Relaxed crystal structures

Ga2Ge3N4 (R-3m), relaxed in r2SCAN:
{"group": "R-3m", "cell": {"a": 3.105, "c": 43.719}, "sites": [["Ga", "6c", 0, 0, 0.0549], ["Ge", "3a", 0, 0, 0], ["Ge", "6c", 0, 0, 0.4495], ["N", "6c", 0, 0, 0.1286], ["N", "6c", 0, 0, 0.4062]]}

Ga2Ge3N4 (P1), relaxed in r2SCAN:
{"group": "P1", "cell": {"a": 5.193, "b": 5.607, "c": 4.526, "alpha": 71.27, "beta": 68.83, "gamma": 88.24}, "sites": [["Ga", "1a", 0, 0, 0], ["Ga", "1a", 0.332, 0.3828, 0.2576], ["Ge", "1a", 0.3618, 0.7721, 0.4057], ["Ge", "1a", 0.6036, 0.1643, 0.6086], ["Ge", "1a", 0.7798, 0.5729, 0.79], ["N", "1a", 0.3299, 0.0805, 0.0726], ["N", "1a", 0.6995, 0.8686, 0.4518], ["N", "1a", 0.9335, 0.2849, 0.6367], ["N", "1a", 0.0755, 0.7267, 0.8252]]}

Ga2Ge3N4 (P-1), relaxed in r2SCAN:
{"group": "P-1", "cell": {"a": 5.526, "b": 5.151, "c": 17.552, "alpha": 85.17, "beta": 94.6, "gamma": 90.75}, "sites": [["Ge", "2i", 0.9872, 0.6864, 0.0349], ["Ge", "2i", 0.3163, 0.0217, 0.0348], ["Ge", "2i", 0.8286, 0.6505, 0.1605], ["Ge", "2i", 0.4983, 0.1459, 0.1595], ["N", "2i", 0.8039, 1.0015, 0.1744], ["N", "2i", 0.5267, 0.4992, 0.1711], ["Ga", "2i", 0.36, 0.6229, 0.2519], ["Ga", "2i", 0.0152, 0.1238, 0.2534], ["N", "2i", 0.3477, 1.0055, 0.2487], ["N", "2i", 0.0227, 0.5059, 0.2489], ["Ga", "2i", 0.8831, 0.5973, 0.3442], ["Ga", "2i", 0.5384, 0.0974, 0.3437], ["N", "2i", 0.8725, 0.976, 0.3488], ["N", "2i", 0.5488, 0.4772, 0.3479], ["Ge", "2i", 0.3951, 0.5717, 0.4364], ["Ge", "2i", 0.0727, 0.07, 0.4366], ["N", "2i", 0.3651, 0.9262, 0.4215], ["N", "2i", 0.0937, 0.4251, 0.4215]]}

Ga2Ge3N4 (P21), relaxed in r2SCAN:
{"group": "P2_1", "cell": {"a": 5.549, "b": 5.155, "c": 25.897, "beta": 90.24}, "sites": [["Ge", "2a", 0.2505, 0, 0.0031], ["Ge", "2a", 0.9123, 0.1679, 0.053], ["Ge", "2a", 0.5955, 0.8376, 0.0521], ["Ge", "2a", 0.4069, 0.8282, 0.1365], ["Ge", "2a", 0.0774, 0.3261, 0.1356], ["N", "2a", 0.3775, 0.1828, 0.146], ["N", "2a", 0.104, 0.6819, 0.1434], ["Ga", "2a", 0.9162, 0.8281, 0.1976], ["Ga", "2a", 0.5712, 0.3284, 0.1987], ["N", "2a", 0.9051, 0.2099, 0.1955], ["N", "2a", 0.5812, 0.7092, 0.1958], ["Ga", "2a", 0.4171, 0.8283, 0.2598], ["Ga", "2a", 0.0728, 0.3277, 0.2595], ["N", "2a", 0.4062, 0.2086, 0.263], ["N", "2a", 0.0836, 0.7087, 0.2621], ["Ge", "2a", 0.9076, 0.8278, 0.3215], ["Ge", "2a", 0.5855, 0.3279, 0.322], ["N", "2a", 0.8811, 0.1783, 0.3116], ["N", "2a", 0.6114, 0.6782, 0.3118], ["Ge", "2a", 0.4091, 0.2231, 0.4072], ["Ge", "2a", 0.0874, 0.723, 0.407], ["N", "2a", 0.383, 0.873, 0.4176], ["N", "2a", 0.1137, 0.3731, 0.4177], ["Ga", "2a", 0.9214, 0.2232, 0.4696], ["Ga", "2a", 0.5774, 0.7232, 0.4696], ["N", "2a", 0.9106, 0.8426, 0.4661], ["N", "2a", 0.5881, 0.3426, 0.4662]]}

Ge3N4 (Pbcn), relaxed in r2SCAN:
{"group": "Pbcn", "cell": {"a": 13.108, "b": 5.39, "c": 5.222}, "sites": [["Ge", "4c", 0, 0.0033, 0.25], ["Ge", "8d", 0.1904, 0.3249, 0.0323], ["N", "8d", 0.067, 0.1755, -0.0021], ["N", "8d", 0.2081, 0.3689, 0.3821]]}

Ga2Ge3N4 (P1), relaxed in r2SCAN:
{"group": "P1", "cell": {"a": 5.513, "b": 5.195, "c": 34.775, "alpha": 89.84, "beta": 89.82, "gamma": 89.97}, "sites": [["Ge", "1a", 0.25, 0, 0], ["Ge", "1a", 0.8144, 0.5025, -0.0005], ["Ge", "1a", 0.0297, 0.2507, 0.046], ["Ge", "1a", 0.529, 0.7452, 0.0391], ["Ge", "1a", 0.3691, 0.4172, 0.0821], ["Ge", "1a", 0.6908, 0.0728, 0.0815], ["Ge", "1a", 0.0361, 0.7514, 0.953], ["Ge", "1a", 0.5374, 0.2438, 0.961], ["Ge", "1a", 0.6927, 0.9191, 0.9175], ["Ge", "1a", 0.3798, 0.5726, 0.9184], ["Ge", "1a", 0.2128, 0.5431, 0.1459], ["Ge", "1a", 0.8627, 0.0447, 0.1461], ["Ge", "1a", 0.7111, 0.5476, 0.1917], ["Ge", "1a", 0.3626, 0.048, 0.1909], ["Ge", "1a", 0.0408, 0.2678, 0.2623], ["Ge", "1a", 0.0328, 0.7676, 0.2624], ["Ge", "1a", 0.3618, 0.4939, 0.3335], ["Ge", "1a", 0.7106, 0.9939, 0.3337], ["Ge", "1a", 0.2051, 0.9972, 0.3787], ["Ge", "1a", 0.8656, 0.4973, 0.3788], ["Ge", "1a", 0.3714, 0.0845, 0.4433], ["Ge", "1a", 0.6969, 0.5845, 0.4433], ["Ge", "1a", 0.1904, 0.5766, 0.8555], ["Ge", "1a", 0.8604, 0.0755, 0.8561], ["Ga", "1a", 0.2063, 0.584, 0.4889], ["Ga", "1a", 0.8601, 0.084, 0.4889], ["Ga", "1a", 0.6986, 0.5895, 0.5348], ["Ga", "1a", 0.3661, 0.0895, 0.5348], ["Ga", "1a", 0.198, 0.5892, 0.5812], ["Ga", "1a", 0.8648, 0.0892, 0.5812], ["Ga", "1a", 0.697, 0.5885, 0.6265], ["Ga", "1a", 0.364, 0.0885, 0.6264], ["Ga", "1a", 0.196, 0.5877, 0.6726], ["Ga", "1a", 0.863, 0.0876, 0.6726], ["Ga", "1a", 0.6952, 0.5867, 0.7181], ["Ga", "1a", 0.362, 0.0866, 0.7178], ["Ga", "1a", 0.1937, 0.5857, 0.7641], ["Ga", "1a", 0.8611, 0.0852, 0.7643], ["Ga", "1a", 0.6997, 0.5782, 0.8106], ["Ga", "1a", 0.3534, 0.0783, 0.81], ["N", "1a", 0.1674, 0.8962, 0.1533], ["N", "1a", 0.9111, 0.3959, 0.1551], ["N", "1a", 0.6644, 0.8982, 0.1842], ["N", "1a", 0.4097, 0.3999, 0.1845], ["N", "1a", 0.859, 0.5159, 0.2381], ["N", "1a", 0.2104, 0.0151, 0.2371], ["N", "1a", 0.2153, 0.5197, 0.2868], ["N", "1a", 0.8602, 0.0201, 0.2871], ["N", "1a", 0.4113, 0.145, 0.3418], ["N", "1a", 0.6605, 0.645, 0.3419], ["N", "1a", 0.1594, 0.6525, 0.3688], ["N", "1a", 0.9113, 0.1523, 0.369], ["N", "1a", 0.3962, 0.4359, 0.4492], ["N", "1a", 0.6717, 0.9358, 0.4492], ["N", "1a", 0.1956, 0.9639, 0.488], ["N", "1a", 0.8709, 0.4639, 0.488], ["N", "1a", 0.6995, 0.966, 0.5358], ["N", "1a", 0.3651, 0.466, 0.5358], ["N", "1a", 0.1981, 0.9656, 0.5805], ["N", "1a", 0.8647, 0.4656, 0.5806], ["N", "1a", 0.6972, 0.9648, 0.6269], ["N", "1a", 0.3638, 0.4648, 0.6269], ["N", "1a", 0.1963, 0.9639, 0.6721], ["N", "1a", 0.8628, 0.464, 0.6723], ["N", "1a", 0.6953, 0.9631, 0.7185], ["N", "1a", 0.3619, 0.463, 0.7184], ["N", "1a", 0.1945, 0.9618, 0.7631], ["N", "1a", 0.8603, 0.462, 0.7636], ["N", "1a", 0.689, 0.9587, 0.8109], ["N", "1a", 0.3635, 0.4581, 0.8107], ["N", "1a", 0.1631, 0.931, 0.8498], ["N", "1a", 0.8856, 0.4301, 0.8514]]}

Ga2Ge3N4 (P1), relaxed in r2SCAN:
{"group": "P1", "cell": {"a": 7.533, "b": 7.559, "c": 9.861, "alpha": 102.07, "beta": 78.1, "gamma": 94.55}, "sites": [["Ge", "1a", 0.323, 0.355, 0.008], ["Ge", "1a", 0.6662, 0.3404, 1.0081], ["Ge", "1a", 0.8244, 0.6437, 0.0107], ["Ge", "1a", 0.1777, 0.6495, 1.0104], ["Ge", "1a", 0.1818, 0.877, 0.2452], ["Ge", "1a", 0.2711, 0.294, 0.2517], ["Ge", "1a", 0.6812, 0.3865, 0.2579], ["Ge", "1a", 0.7732, 0.7951, 0.2582], ["Ge", "1a", 0.2991, 0.7621, 0.7761], ["Ge", "1a", 0.393, 0.1737, 0.7631], ["Ge", "1a", 0.8067, 0.2631, 0.7582], ["Ge", "1a", 0.8973, 0.6739, 0.7648], ["Ga", "1a", 0.3913, 0.6775, 0.4316], ["Ga", "1a", 0.4729, 0.091, 0.4199], ["Ga", "1a", 0.8949, 0.1707, 0.4257], ["Ga", "1a", 0.9777, 0.5924, 0.4305], ["Ga", "1a", 0.1032, 0.9634, 0.5919], ["Ga", "1a", 0.1892, 0.3833, 0.5886], ["Ga", "1a", 0.6024, 0.467, 0.5883], ["Ga", "1a", 0.6774, 0.886, 0.5986], ["N", "1a", 0.3447, 0.0724, 0.2696], ["N", "1a", 0.4481, 0.4671, 0.2968], ["N", "1a", 0.8402, 0.5799, 0.2922], ["N", "1a", 0.9541, 0.9702, 0.2785], ["N", "1a", 0.5833, 0.8664, 0.4188], ["N", "1a", 0.6714, 0.274, 0.4138], ["N", "1a", 0.0848, 0.3609, 0.4156], ["N", "1a", 0.1703, 0.7797, 0.4155], ["N", "1a", 0.2892, 0.1576, 0.5979], ["N", "1a", 0.3732, 0.5798, 0.6068], ["N", "1a", 0.7869, 0.6635, 0.6054], ["N", "1a", 0.874, 0.0707, 0.6016], ["N", "1a", 0.4745, 0.9442, 0.7485], ["N", "1a", 0.5922, 0.3248, 0.722], ["N", "1a", 0.9825, 0.4405, 0.7278], ["N", "1a", 0.0887, 0.8381, 0.7405]]}
